Relaxed structures from a DFT study of the bcc Mo(110) / 7.2 F atoms per nm² / hcp Ru(0001) junction

They can include metastable forms and reference structures, such as a clean host or a free molecule. Learned potentials proposed many of the starting structures, and made any amorphous part.

The stack (F7Mo66Ru75), relaxed in r2SCAN under constraints:
148
Lattice="8.1495 0 0 1.4341 11.8579 0 0 0 34" pbc="T T F"
Mo 1.506 0.423 6.5
Mo 4.519 1.27 6.5
Mo 7.532 2.117 6.5
Mo 2.396 2.964 6.5
Mo 5.409 3.811 6.5
Mo 8.422 4.658 6.5
Mo 3.285 5.505 6.5
Mo 6.298 6.352 6.5
Mo 1.162 7.199 6.5
Mo 4.175 8.046 6.5
Mo 7.188 8.893 6.5
Mo 2.051 9.74 6.5
Mo 5.064 10.587 6.5
Mo 8.077 11.434 6.5
Mo 0 0 8.745
Mo 3.013 0.847 8.745
Mo 6.026 1.694 8.745
Mo 0.889 2.541 8.745
Mo 3.902 3.388 8.745
Mo 6.915 4.235 8.745
Mo 1.779 5.082 8.745
Mo 4.792 5.929 8.745
Mo 7.805 6.776 8.745
Mo 2.668 7.623 8.745
Mo 5.681 8.47 8.745
Mo 8.694 9.317 8.745
Mo 3.558 10.164 8.745
Mo 6.571 11.011 8.745
Mo 7.212 8.848 10.944
Mo 1.502 0.435 10.986
Mo 4.506 1.291 10.987
Mo 7.5 2.145 10.977
Mo 2.377 2.99 10.984
Mo 5.397 3.828 10.982
Mo 8.418 4.683 10.991
Mo 3.284 5.527 11
Mo 6.304 6.352 11
Mo 1.18 7.19 11.011
Mo 4.186 8.043 10.996
Mo 2.073 9.727 10.984
Mo 5.087 10.585 11.022
Mo 8.081 11.427 11.002
Mo 0.014 0.019 13.085
Mo 6.635 10.871 13.101
Mo 2.886 0.93 13.203
Mo 6.049 1.761 13.223
Mo 0.845 2.602 13.175
Mo 3.87 3.458 13.176
Mo 6.886 4.271 13.243
Mo 8.72 9.28 13.226
Mo 3.603 10.106 13.203
Mo 1.759 5.094 13.297
Mo 4.781 5.955 13.26
Mo 7.802 6.791 13.269
Mo 2.686 7.631 13.288
Mo 5.731 8.451 13.257
F 4.596 0.472 14.379
F 9.535 11.583 15.187
F 2.274 0.818 15.304
F 6.481 1.747 15.331
F 3.955 10.368 15.309
Mo 5.375 3.798 15.383
Mo 2.424 2.952 15.526
Mo 8.337 4.611 15.537
Mo 4.253 8.092 15.545
Mo 7.236 8.939 15.472
Mo 3.303 5.553 15.557
Mo 6.265 6.325 15.571
Mo 1.093 7.165 15.566
Mo 1.991 9.574 15.748
Mo 0.366 1.671 15.83
F 7.181 10.946 15.904
F 4.286 2.035 16.019
Ru 6.147 3.942 17.847
Ru 4.7 6.283 17.816
Ru 7.552 6.308 17.8
Ru 6.046 8.61 17.772
Ru 8.816 8.716 17.785
Ru 0.708 3.865 17.88
Ru 3.376 4.005 17.89
Ru 2.069 6.269 17.865
Ru 3.391 8.674 17.915
Ru 1.944 1.546 18.001
Ru 4.674 1.59 18.034
Ru 7.402 1.567 18.041
Ru 2.057 11.104 17.969
Ru 4.762 11.059 17.976
Ru 7.449 11.071 17.976
Ru 6.055 2.393 20.041
Ru 2.024 4.725 20
Ru 4.759 4.736 19.99
Ru 7.468 4.75 19.975
Ru 3.386 7.104 19.994
Ru 6.126 7.099 19.963
Ru 8.821 7.119 20.006
Ru 2.018 9.472 20.018
Ru 4.765 9.469 19.978
Ru 7.462 9.458 19.981
Ru 3.42 11.816 20.039
Ru 6.118 11.835 20.009
Ru 8.828 11.818 20.041
Ru 0.631 2.345 20.05
Ru 3.352 2.375 20.05
Ru 1.997 1.562 22.142
Ru 4.709 1.559 22.139
Ru 7.416 1.563 22.144
Ru 0.651 3.945 22.128
Ru 3.378 3.948 22.125
Ru 6.094 3.952 22.138
Ru 2.026 6.31 22.123
Ru 4.75 6.31 22.103
Ru 7.463 6.313 22.118
Ru 3.402 8.675 22.129
Ru 6.109 8.669 22.115
Ru 8.82 8.674 22.122
Ru 2.051 11.047 22.148
Ru 7.474 11.035 22.145
Ru 4.778 11.038 22.15
Ru 0.638 2.354 24.251
Ru 3.355 2.354 24.251
Ru 6.072 2.354 24.251
Ru 2.012 4.725 24.251
Ru 4.728 4.725 24.251
Ru 7.445 4.725 24.251
Ru 3.385 7.097 24.251
Ru 6.102 7.097 24.251
Ru 8.818 7.097 24.251
Ru 2.042 9.469 24.251
Ru 4.759 9.469 24.251
Ru 7.475 9.469 24.251
Ru 3.416 11.84 24.251
Ru 6.132 11.84 24.251
Ru 8.849 11.84 24.251
Ru 1.994 1.56 26.372
Ru 4.711 1.56 26.372
Ru 7.427 1.56 26.372
Ru 0.651 3.932 26.372
Ru 3.367 3.932 26.372
Ru 6.084 3.932 26.372
Ru 2.024 6.304 26.372
Ru 4.741 6.304 26.372
Ru 7.457 6.304 26.372
Ru 3.398 8.675 26.372
Ru 6.114 8.675 26.372
Ru 8.831 8.675 26.372
Ru 2.055 11.047 26.372
Ru 4.771 11.047 26.372
Ru 7.488 11.047 26.372

The stack (F7Mo65Ru75), relaxed in r2SCAN under constraints:
147
Lattice="8.1495 0 0 1.4341 11.8579 0 0 0 34" pbc="T T F"
Mo 1.506 0.423 6.5
Mo 4.519 1.27 6.5
Mo 7.532 2.117 6.5
Mo 2.396 2.964 6.5
Mo 5.409 3.811 6.5
Mo 8.422 4.658 6.5
Mo 3.285 5.505 6.5
Mo 6.298 6.352 6.5
Mo 1.162 7.199 6.5
Mo 4.175 8.046 6.5
Mo 7.188 8.893 6.5
Mo 2.051 9.74 6.5
Mo 5.064 10.587 6.5
Mo 8.077 11.434 6.5
Mo 0 0 8.745
Mo 3.013 0.847 8.745
Mo 6.026 1.694 8.745
Mo 0.889 2.541 8.745
Mo 3.902 3.388 8.745
Mo 6.915 4.235 8.745
Mo 1.779 5.082 8.745
Mo 4.792 5.929 8.745
Mo 7.805 6.776 8.745
Mo 2.668 7.623 8.745
Mo 5.681 8.47 8.745
Mo 8.694 9.317 8.745
Mo 3.558 10.164 8.745
Mo 6.571 11.011 8.745
Mo 1.516 0.411 10.968
Mo 4.538 1.274 10.994
Mo 7.545 2.113 11.001
Mo 2.402 2.951 10.997
Mo 5.413 3.796 11.006
Mo 8.434 4.655 10.997
Mo 3.285 5.499 10.994
Mo 6.273 6.343 11.01
Mo 1.149 7.209 10.972
Mo 4.169 8.072 10.961
Mo 7.174 8.902 10.992
Mo 2.044 9.744 10.985
Mo 5.066 10.578 11.001
Mo 8.073 11.427 10.984
Mo 4.744 6.006 13.134
Mo 3.047 0.799 13.195
Mo 6.108 1.644 13.194
Mo 0.933 2.501 13.203
Mo 3.807 3.339 13.249
Mo 7.083 4.253 13.237
Mo 1.77 5.1 13.182
Mo 7.778 6.833 13.181
Mo 2.646 7.629 13.186
Mo 3.559 10.138 13.239
Mo 1.455 11.828 13.219
Mo 5.646 8.457 13.274
Mo 8.668 9.319 13.255
Mo 6.587 11.022 13.252
F 5.263 4.441 14.413
F 6.286 2.241 15.193
F 1.036 2.509 15.285
F 7.403 4.426 15.279
F 1.624 5.038 15.255
F 3.605 3.145 15.384
Mo 3.983 7.903 15.441
Mo 1.534 0.429 15.465
Mo 4.435 1.221 15.461
Mo 1.033 7.012 15.48
Mo 7.188 8.99 15.511
Mo 2.024 9.705 15.477
Mo 5.034 10.585 15.483
Mo 6.545 6.381 15.588
Mo 8.194 11.549 15.56
F 3.885 5.804 15.782
Ru 0.521 0.598 17.742
Ru 3.298 0.612 17.652
Ru 7.523 7.663 17.735
Ru 2.099 7.764 17.665
Ru 8.786 10.032 17.687
Ru 3.427 10.109 17.66
Ru 5.958 0.637 17.786
Ru 1.973 2.946 17.794
Ru 4.725 2.947 17.819
Ru 7.425 2.983 17.823
Ru 0.66 5.329 17.779
Ru 3.422 5.355 17.824
Ru 4.844 7.727 17.769
Ru 6.127 10.12 17.767
Ru 6.097 5.313 17.853
Ru 0.645 2.16 19.827
Ru 3.34 2.161 19.833
Ru 2.031 4.537 19.829
Ru 3.408 6.917 19.833
Ru 8.862 6.899 19.841
Ru 2.052 9.292 19.846
Ru 4.763 9.29 19.847
Ru 6.071 2.186 19.856
Ru 4.719 4.539 19.906
Ru 7.464 4.552 19.864
Ru 6.132 6.897 19.896
Ru 7.492 9.269 19.892
Ru 3.382 11.649 19.852
Ru 8.829 11.631 19.874
Ru 6.117 11.655 19.881
Ru 0.62 0.587 21.982
Ru 3.329 0.586 21.963
Ru 6.057 0.592 21.982
Ru 4.715 2.949 21.985
Ru 2 2.957 21.983
Ru 7.444 2.954 21.986
Ru 0.678 5.331 21.989
Ru 3.372 5.338 21.999
Ru 6.098 5.324 21.997
Ru 2.049 7.709 21.97
Ru 4.751 7.709 21.985
Ru 7.483 7.699 21.987
Ru 3.404 10.072 21.974
Ru 6.123 10.071 21.989
Ru 8.846 10.066 21.986
Ru 0.645 2.163 24.101
Ru 3.362 2.163 24.101
Ru 6.078 2.163 24.101
Ru 2.019 4.535 24.101
Ru 4.735 4.535 24.101
Ru 7.452 4.535 24.101
Ru 3.392 6.906 24.101
Ru 6.109 6.906 24.101
Ru 8.825 6.906 24.101
Ru 2.049 9.278 24.101
Ru 4.766 9.278 24.101
Ru 7.482 9.278 24.101
Ru 3.422 11.649 24.101
Ru 6.139 11.649 24.101
Ru 8.855 11.649 24.101
Ru 0.633 0.585 26.222
Ru 3.349 0.585 26.222
Ru 6.066 0.585 26.222
Ru 2.006 2.957 26.222
Ru 4.723 2.957 26.222
Ru 7.439 2.957 26.222
Ru 0.663 5.328 26.222
Ru 3.38 5.328 26.222
Ru 6.096 5.328 26.222
Ru 2.037 7.7 26.222
Ru 4.753 7.7 26.222
Ru 7.47 7.7 26.222
Ru 3.41 10.071 26.222
Ru 6.126 10.071 26.222
Ru 8.843 10.071 26.222

The stack (F7Mo67Ru75), relaxed in r2SCAN under constraints:
149
Lattice="8.1495 0 0 1.4341 11.8579 0 0 0 34" pbc="T T F"
Mo 1.506 0.423 6.5
Mo 4.519 1.27 6.5
Mo 7.532 2.117 6.5
Mo 2.396 2.964 6.5
Mo 5.409 3.811 6.5
Mo 8.422 4.658 6.5
Mo 3.285 5.505 6.5
Mo 6.298 6.352 6.5
Mo 1.162 7.199 6.5
Mo 4.175 8.046 6.5
Mo 7.188 8.893 6.5
Mo 2.051 9.74 6.5
Mo 5.064 10.587 6.5
Mo 8.077 11.434 6.5
Mo 0 0 8.745
Mo 3.013 0.847 8.745
Mo 6.026 1.694 8.745
Mo 0.889 2.541 8.745
Mo 3.902 3.388 8.745
Mo 6.915 4.235 8.745
Mo 1.779 5.082 8.745
Mo 4.792 5.929 8.745
Mo 7.805 6.776 8.745
Mo 2.668 7.623 8.745
Mo 5.681 8.47 8.745
Mo 8.694 9.317 8.745
Mo 3.558 10.164 8.745
Mo 6.571 11.011 8.745
Mo 1.487 0.454 10.969
Mo 4.513 1.273 10.992
Mo 7.527 2.123 11.011
Mo 2.411 2.957 10.978
Mo 5.425 3.797 11.002
Mo 8.443 4.617 10.965
Mo 3.319 5.491 10.988
Mo 6.323 6.331 11.031
Mo 1.176 7.202 10.998
Mo 4.18 8.043 10.997
Mo 7.174 8.908 11.041
Mo 2.02 9.784 10.977
Mo 5.047 10.61 10.958
Mo 8.05 11.452 11.01
Mo 2.614 7.641 13.022
Mo 7.893 6.628 13.139
Mo 5.614 8.515 13.121
Mo 3.533 10.232 13.077
Mo 2.981 0.861 13.24
Mo 3.953 3.373 13.247
Mo 1.765 5.001 13.197
Mo 6.486 11.072 13.227
Mo 8.129 0.033 13.299
Mo 6.013 1.68 13.3
Mo 0.916 2.545 13.268
Mo 6.929 4.219 13.295
Mo 4.91 5.835 13.301
Mo 8.787 9.449 13.267
F 3.038 6.231 14.632
F 7.457 8.069 14.577
F 5.207 7.316 14.871
F 1.608 8.404 14.878
F 6.072 9.786 14.992
F 3.593 9.658 15.099
Mo 4.441 1.562 15.634
Mo 8.503 4.218 15.647
Mo 1.781 1.605 15.703
Mo 7.317 1.74 15.678
Mo 5.642 3.975 15.676
Mo 7.643 11.182 15.726
Mo 2.996 4.104 15.752
Mo 1.987 10.998 15.837
Mo 6.831 6.346 15.884
Mo 4.759 11.08 16.038
Mo 1.435 6.605 16.105
F 3.293 7.738 16.391
Ru 0.386 0.832 17.933
Ru 5.823 0.847 17.902
Ru 3.113 0.881 17.944
Ru 1.72 3.203 17.899
Ru 4.459 3.209 17.923
Ru 7.182 3.234 17.915
Ru 8.491 5.542 17.998
Ru 3.126 5.555 17.991
Ru 5.809 5.597 17.984
Ru 7.221 8.006 18.01
Ru 5.963 10.303 18.05
Ru 8.628 10.308 18.001
Ru 4.524 7.974 18.104
Ru 1.805 8.063 18.115
Ru 3.187 10.334 18.101
Ru 1.744 1.649 20.091
Ru 4.482 1.644 20.088
Ru 7.18 1.654 20.075
Ru 3.103 4.017 20.063
Ru 5.833 4 20.1
Ru 8.546 3.999 20.123
Ru 1.768 6.382 20.125
Ru 4.487 6.393 20.128
Ru 7.197 6.399 20.104
Ru 5.887 8.738 20.128
Ru 8.581 8.746 20.128
Ru 1.825 11.149 20.131
Ru 4.554 11.151 20.129
Ru 7.265 11.161 20.13
Ru 3.19 8.758 20.181
Ru 0.393 0.863 22.242
Ru 3.11 0.869 22.235
Ru 5.829 0.862 22.242
Ru 1.766 3.224 22.236
Ru 4.473 3.225 22.219
Ru 7.192 3.22 22.234
Ru 3.136 5.581 22.235
Ru 5.845 5.584 22.227
Ru 8.565 5.586 22.236
Ru 5.893 10.346 22.24
Ru 8.607 10.343 22.234
Ru 3.174 10.354 22.241
Ru 1.791 7.965 22.25
Ru 4.52 7.961 22.275
Ru 7.232 7.962 22.255
Ru 1.753 1.646 24.353
Ru 4.469 1.646 24.353
Ru 7.186 1.646 24.353
Ru 3.126 4.017 24.353
Ru 5.843 4.017 24.353
Ru 8.559 4.017 24.353
Ru 1.783 6.389 24.353
Ru 4.5 6.389 24.353
Ru 7.216 6.389 24.353
Ru 3.156 8.761 24.353
Ru 5.873 8.761 24.353
Ru 8.589 8.761 24.353
Ru 1.813 11.132 24.353
Ru 4.53 11.132 24.353
Ru 7.246 11.132 24.353
Ru 0.392 0.852 26.475
Ru 3.108 0.852 26.475
Ru 5.825 0.852 26.475
Ru 1.765 3.224 26.475
Ru 4.482 3.224 26.475
Ru 7.198 3.224 26.475
Ru 3.139 5.596 26.475
Ru 5.855 5.596 26.475
Ru 8.572 5.596 26.475
Ru 1.795 7.967 26.475
Ru 4.512 7.967 26.475
Ru 7.228 7.967 26.475
Ru 3.169 10.339 26.475
Ru 5.885 10.339 26.475
Ru 8.602 10.339 26.475

The stack (F7Mo64Ru75), relaxed in r2SCAN under constraints:
146
Lattice="8.1495 0 0 1.4341 11.8579 0 0 0 34" pbc="T T F"
Mo 1.506 0.423 6.5
Mo 4.519 1.27 6.5
Mo 7.532 2.117 6.5
Mo 2.396 2.964 6.5
Mo 5.409 3.811 6.5
Mo 8.422 4.658 6.5
Mo 3.285 5.505 6.5
Mo 6.298 6.352 6.5
Mo 1.162 7.199 6.5
Mo 4.175 8.046 6.5
Mo 7.188 8.893 6.5
Mo 2.051 9.74 6.5
Mo 5.064 10.587 6.5
Mo 8.077 11.434 6.5
Mo 0 0 8.745
Mo 3.013 0.847 8.745
Mo 6.026 1.694 8.745
Mo 0.889 2.541 8.745
Mo 3.902 3.388 8.745
Mo 6.915 4.235 8.745
Mo 1.779 5.082 8.745
Mo 4.792 5.929 8.745
Mo 7.805 6.776 8.745
Mo 2.668 7.623 8.745
Mo 5.681 8.47 8.745
Mo 8.694 9.317 8.745
Mo 3.558 10.164 8.745
Mo 6.571 11.011 8.745
Mo 2.069 9.716 10.942
Mo 1.499 0.434 10.998
Mo 4.497 1.284 11.007
Mo 7.51 2.137 11.029
Mo 2.375 2.984 11.011
Mo 5.384 3.817 11.013
Mo 8.398 4.657 11.002
Mo 3.274 5.503 10.989
Mo 6.296 6.356 10.986
Mo 1.163 7.209 10.99
Mo 4.189 8.042 10.986
Mo 7.203 8.895 10.981
Mo 5.081 10.586 10.981
Mo 8.101 11.434 10.994
Mo 1.502 11.766 13.12
Mo 2.986 0.86 13.168
Mo 5.881 1.635 13.186
Mo 6.849 4.327 13.241
Mo 1.734 5.126 13.182
Mo 4.753 5.974 13.241
Mo 7.782 6.803 13.212
Mo 2.667 7.653 13.218
Mo 5.718 8.49 13.236
Mo 3.611 10.165 13.191
Mo 6.645 10.967 13.196
Mo 0.942 2.586 13.286
Mo 3.808 3.425 13.34
Mo 8.743 9.337 13.251
F 7.591 1.448 14.392
F 5.713 3.083 14.658
F 5.519 0.32 14.94
F 3.169 0.866 15.253
F 3.416 3.39 15.405
Mo 8.402 4.732 15.374
Mo 2.268 9.897 15.394
F 0.989 2.771 15.486
Mo 3.163 5.538 15.46
Mo 6.249 6.338 15.492
Mo 1.159 7.224 15.461
Mo 4.175 8.103 15.462
Mo 7.14 8.866 15.484
Mo 5.217 10.717 15.493
F 0.794 0.087 15.75
Ru 2.764 7.582 17.625
Ru 4.086 9.942 17.608
Ru 4.054 0.534 17.729
Ru 2.775 2.895 17.747
Ru 8.174 2.889 17.725
Ru 1.415 5.238 17.66
Ru 4.224 5.247 17.708
Ru 6.911 5.182 17.69
Ru 8.173 7.575 17.731
Ru 5.513 7.664 17.692
Ru 1.305 9.915 17.712
Ru 6.83 10.04 17.72
Ru 1.31 0.48 17.771
Ru 6.767 0.504 17.758
Ru 5.465 2.87 17.756
Ru 2.698 1.296 19.773
Ru 5.432 1.284 19.776
Ru 8.14 1.287 19.788
Ru 6.814 3.649 19.789
Ru 1.387 3.67 19.775
Ru 4.097 3.67 19.78
Ru 2.783 6.037 19.791
Ru 8.192 6.028 19.823
Ru 5.49 6.054 19.827
Ru 1.411 8.402 19.799
Ru 4.11 8.407 19.808
Ru 6.824 8.442 19.848
Ru 2.761 10.775 19.781
Ru 5.462 10.791 19.798
Ru 8.194 10.799 19.831
Ru 1.353 0.499 21.935
Ru 4.062 0.511 21.92
Ru 6.787 0.512 21.94
Ru 2.731 2.875 21.926
Ru 5.446 2.871 21.925
Ru 8.172 2.874 21.918
Ru 1.404 5.245 21.914
Ru 4.115 5.244 21.929
Ru 6.827 5.239 21.923
Ru 2.766 7.616 21.924
Ru 5.473 7.623 21.936
Ru 8.196 7.617 21.925
Ru 1.417 9.983 21.926
Ru 4.12 9.986 21.919
Ru 6.841 9.999 21.937
Ru 2.717 1.297 24.044
Ru 5.433 1.297 24.044
Ru 8.15 1.297 24.044
Ru 1.374 3.668 24.044
Ru 4.09 3.668 24.044
Ru 6.807 3.668 24.044
Ru 2.747 6.04 24.044
Ru 5.464 6.04 24.044
Ru 8.18 6.04 24.044
Ru 1.404 8.411 24.044
Ru 4.121 8.411 24.044
Ru 6.837 8.411 24.044
Ru 2.777 10.783 24.044
Ru 5.494 10.783 24.044
Ru 8.21 10.783 24.044
Ru 1.356 0.503 26.166
Ru 4.072 0.503 26.166
Ru 6.789 0.503 26.166
Ru 2.729 2.875 26.166
Ru 5.446 2.875 26.166
Ru 8.162 2.875 26.166
Ru 1.386 5.246 26.166
Ru 4.103 5.246 26.166
Ru 6.819 5.246 26.166
Ru 2.76 7.618 26.166
Ru 5.476 7.618 26.166
Ru 8.193 7.618 26.166
Ru 1.416 9.989 26.166
Ru 4.133 9.989 26.166
Ru 6.85 9.989 26.166

The stack (F7Mo66Ru75), relaxed in r2SCAN under constraints:
148
Lattice="8.1495 0 0 1.4341 11.8579 0 0 0 34" pbc="T T F"
Mo 1.506 0.423 6.5
Mo 4.519 1.27 6.5
Mo 7.532 2.117 6.5
Mo 2.396 2.964 6.5
Mo 5.409 3.811 6.5
Mo 8.422 4.658 6.5
Mo 3.285 5.505 6.5
Mo 6.298 6.352 6.5
Mo 1.162 7.199 6.5
Mo 4.175 8.046 6.5
Mo 7.188 8.893 6.5
Mo 2.051 9.74 6.5
Mo 5.064 10.587 6.5
Mo 8.077 11.434 6.5
Mo 0 0 8.745
Mo 3.013 0.847 8.745
Mo 6.026 1.694 8.745
Mo 0.889 2.541 8.745
Mo 3.902 3.388 8.745
Mo 6.915 4.235 8.745
Mo 1.779 5.082 8.745
Mo 4.792 5.929 8.745
Mo 7.805 6.776 8.745
Mo 2.668 7.623 8.745
Mo 5.681 8.47 8.745
Mo 8.694 9.317 8.745
Mo 3.558 10.164 8.745
Mo 6.571 11.011 8.745
Mo 2.413 2.942 10.936
Mo 1.498 0.427 10.956
Mo 4.53 1.265 10.992
Mo 7.543 2.115 10.983
Mo 5.423 3.808 10.995
Mo 8.429 4.657 10.986
Mo 3.307 5.493 11.012
Mo 6.303 6.357 11.003
Mo 1.162 7.225 11.043
Mo 4.156 8.041 11.001
Mo 7.173 8.933 10.99
Mo 2.032 9.747 11.023
Mo 5.044 10.59 10.984
Mo 8.072 11.435 11.008
Mo 1.802 4.95 13.124
Mo 7.735 6.877 13.076
Mo 5.674 8.463 13.11
Mo 2.995 0.855 13.185
Mo 0.914 2.52 13.191
Mo 6.965 4.166 13.209
Mo 2.704 7.641 13.227
Mo 3.572 10.236 13.185
Mo 0.005 0.017 13.273
Mo 6.037 1.715 13.256
Mo 3.88 3.352 13.266
Mo 4.72 5.793 13.284
Mo 8.657 9.452 13.342
Mo 6.551 11.02 13.254
F 1.275 6.484 14.428
F 5.952 7.155 14.769
F 2.04 8.863 14.902
F 7.397 5.402 14.962
F 3.588 6.59 14.986
F 4.523 9.076 15.045
Mo 2.039 1.735 15.621
Mo 4.654 1.731 15.595
Mo 7.539 1.844 15.586
Mo 7.713 11.297 15.605
Mo 3.337 4.441 15.681
Mo 2.116 10.925 15.736
Mo 4.816 11.178 15.684
Mo 5.874 4.133 15.762
Mo 0.775 4.186 15.797
F 8.181 7.793 15.899
Mo 6.518 8.968 15.853
Ru 2.06 0.235 17.818
Ru 4.761 0.255 17.81
Ru 7.481 0.252 17.841
Ru 0.696 2.613 17.808
Ru 3.41 2.646 17.804
Ru 6.132 2.591 17.796
Ru 2.052 5.022 17.902
Ru 4.782 5.044 17.909
Ru 7.48 5 17.926
Ru 8.867 7.381 17.942
Ru 2.117 9.705 17.935
Ru 4.833 9.719 17.875
Ru 7.589 9.761 17.934
Ru 3.425 7.348 17.954
Ru 6.138 7.295 17.952
Ru 2.062 1.821 19.968
Ru 4.772 1.823 19.966
Ru 7.488 1.824 19.986
Ru 0.708 4.182 19.998
Ru 3.417 4.181 19.996
Ru 6.143 4.168 19.999
Ru 2.086 6.585 19.995
Ru 4.782 6.589 20.013
Ru 7.53 6.573 20.002
Ru 3.475 8.93 20.007
Ru 6.185 8.938 20.004
Ru 8.902 8.927 20.034
Ru 2.125 11.298 19.978
Ru 4.847 11.299 19.974
Ru 7.549 11.329 19.996
Ru 2.05 0.246 22.105
Ru 4.761 0.247 22.12
Ru 7.483 0.247 22.114
Ru 0.703 2.604 22.119
Ru 3.418 2.606 22.121
Ru 6.132 2.605 22.118
Ru 2.071 4.984 22.112
Ru 4.791 4.983 22.109
Ru 7.506 4.982 22.117
Ru 3.446 7.357 22.14
Ru 6.166 7.351 22.122
Ru 8.881 7.351 22.137
Ru 2.115 9.739 22.12
Ru 4.826 9.734 22.126
Ru 7.544 9.738 22.127
Ru 2.06 1.82 24.234
Ru 4.776 1.82 24.234
Ru 7.493 1.82 24.234
Ru 0.717 4.191 24.234
Ru 3.433 4.191 24.234
Ru 6.15 4.191 24.234
Ru 2.09 6.563 24.234
Ru 4.807 6.563 24.234
Ru 7.523 6.563 24.234
Ru 3.464 8.934 24.234
Ru 6.18 8.934 24.234
Ru 8.897 8.934 24.234
Ru 2.12 11.306 24.234
Ru 4.837 11.306 24.234
Ru 7.554 11.306 24.234
Ru 2.047 0.242 26.355
Ru 4.764 0.242 26.355
Ru 7.48 0.242 26.355
Ru 0.704 2.613 26.355
Ru 3.421 2.613 26.355
Ru 6.137 2.613 26.355
Ru 2.078 4.985 26.355
Ru 4.794 4.985 26.355
Ru 7.511 4.985 26.355
Ru 3.451 7.356 26.355
Ru 6.168 7.356 26.355
Ru 8.884 7.356 26.355
Ru 2.108 9.728 26.355
Ru 4.825 9.728 26.355
Ru 7.541 9.728 26.355

One of the parted halves (F7Mo65), relaxed in r2SCAN with the first 28 atoms held:
72
Lattice="8.1495 0 0 1.4341 11.8579 0 0 0 34" pbc="T T F"
Mo 1.506 0.423 6.5
Mo 4.519 1.27 6.5
Mo 7.532 2.117 6.5
Mo 2.396 2.964 6.5
Mo 5.409 3.811 6.5
Mo 8.422 4.658 6.5
Mo 3.285 5.505 6.5
Mo 6.298 6.352 6.5
Mo 1.162 7.199 6.5
Mo 4.175 8.046 6.5
Mo 7.188 8.893 6.5
Mo 2.051 9.74 6.5
Mo 5.064 10.587 6.5
Mo 8.077 11.434 6.5
Mo 0 0 8.745
Mo 3.013 0.847 8.745
Mo 6.026 1.694 8.745
Mo 0.889 2.541 8.745
Mo 3.902 3.388 8.745
Mo 6.915 4.235 8.745
Mo 1.779 5.082 8.745
Mo 4.792 5.929 8.745
Mo 7.805 6.776 8.745
Mo 2.668 7.623 8.745
Mo 5.681 8.47 8.745
Mo 8.694 9.317 8.745
Mo 3.558 10.164 8.745
Mo 6.571 11.011 8.745
Mo 1.502 0.428 11.026
Mo 4.51 1.27 11.015
Mo 7.496 2.103 11.003
Mo 2.372 2.949 10.987
Mo 5.394 3.815 10.973
Mo 8.416 4.656 10.968
Mo 3.287 5.511 10.968
Mo 6.303 6.358 10.987
Mo 1.174 7.195 10.961
Mo 4.193 8.051 10.982
Mo 7.209 8.879 10.961
Mo 2.07 9.761 10.996
Mo 5.093 10.602 11.008
Mo 8.08 11.446 11.024
Mo 0.89 2.553 13.178
Mo 3.918 3.389 13.166
Mo 6.94 4.234 13.221
Mo 1.781 5.109 13.219
Mo 4.791 5.962 13.233
Mo 7.781 6.775 13.217
Mo 2.658 7.607 13.219
Mo 8.662 9.309 13.181
Mo 3.552 10.16 13.177
Mo 6.561 11.021 13.172
Mo 8.144 0.017 13.347
Mo 3.036 0.805 13.338
Mo 6.035 1.64 13.308
Mo 5.644 8.515 13.285
Mo 2.284 2.924 15.189
Mo 5.366 3.856 15.248
Mo 8.401 4.635 15.328
Mo 2.052 9.788 15.25
Mo 3.315 5.392 15.377
Mo 6.289 6.283 15.365
Mo 1.196 7.212 15.386
Mo 4.158 8.162 15.36
Mo 7.524 8.78 15.406
F 2.909 0.984 15.511
F 5.934 1.894 15.486
F 1.585 11.763 15.542
F 0.808 3.209 16.721
F 5.887 7.956 16.72
F 3.63 9.687 16.666
F 2.303 6.337 16.989

One of the parted halves (F2Mo56), relaxed in r2SCAN with the first 28 atoms held:
58
Lattice="8.1495 0 0 1.4341 11.8579 0 0 0 34" pbc="T T F"
Mo 1.506 0.423 6.5
Mo 4.519 1.27 6.5
Mo 7.532 2.117 6.5
Mo 2.396 2.964 6.5
Mo 5.409 3.811 6.5
Mo 8.422 4.658 6.5
Mo 3.285 5.505 6.5
Mo 6.298 6.352 6.5
Mo 1.162 7.199 6.5
Mo 4.175 8.046 6.5
Mo 7.188 8.893 6.5
Mo 2.051 9.74 6.5
Mo 5.064 10.587 6.5
Mo 8.077 11.434 6.5
Mo 0 0 8.745
Mo 3.013 0.847 8.745
Mo 6.026 1.694 8.745
Mo 0.889 2.541 8.745
Mo 3.902 3.388 8.745
Mo 6.915 4.235 8.745
Mo 1.779 5.082 8.745
Mo 4.792 5.929 8.745
Mo 7.805 6.776 8.745
Mo 2.668 7.623 8.745
Mo 5.681 8.47 8.745
Mo 8.694 9.317 8.745
Mo 3.558 10.164 8.745
Mo 6.571 11.011 8.745
Mo 1.497 0.434 10.987
Mo 4.515 1.274 11.018
Mo 7.529 2.131 10.983
Mo 2.395 2.962 10.995
Mo 5.413 3.815 10.992
Mo 8.422 4.66 10.988
Mo 3.288 5.504 10.971
Mo 6.304 6.353 10.991
Mo 1.168 7.21 11.008
Mo 4.172 8.047 11.006
Mo 7.179 8.9 10.978
Mo 2.053 9.744 11.013
Mo 5.063 10.607 11.013
Mo 8.067 11.434 11.013
Mo 0.01 0.079 13.116
Mo 0.901 2.543 13.142
Mo 3.866 3.482 13.126
Mo 6.902 4.214 13.149
Mo 4.777 5.951 13.149
Mo 7.785 6.773 13.126
Mo 5.709 8.474 13.129
Mo 2.979 0.862 13.197
Mo 6.012 1.755 13.184
Mo 1.761 5.113 13.151
Mo 2.697 7.548 13.174
Mo 8.671 9.375 13.198
Mo 3.533 10.204 13.16
Mo 6.624 10.928 13.179
F 4.718 0.558 14.642
F 2.237 8.994 14.657
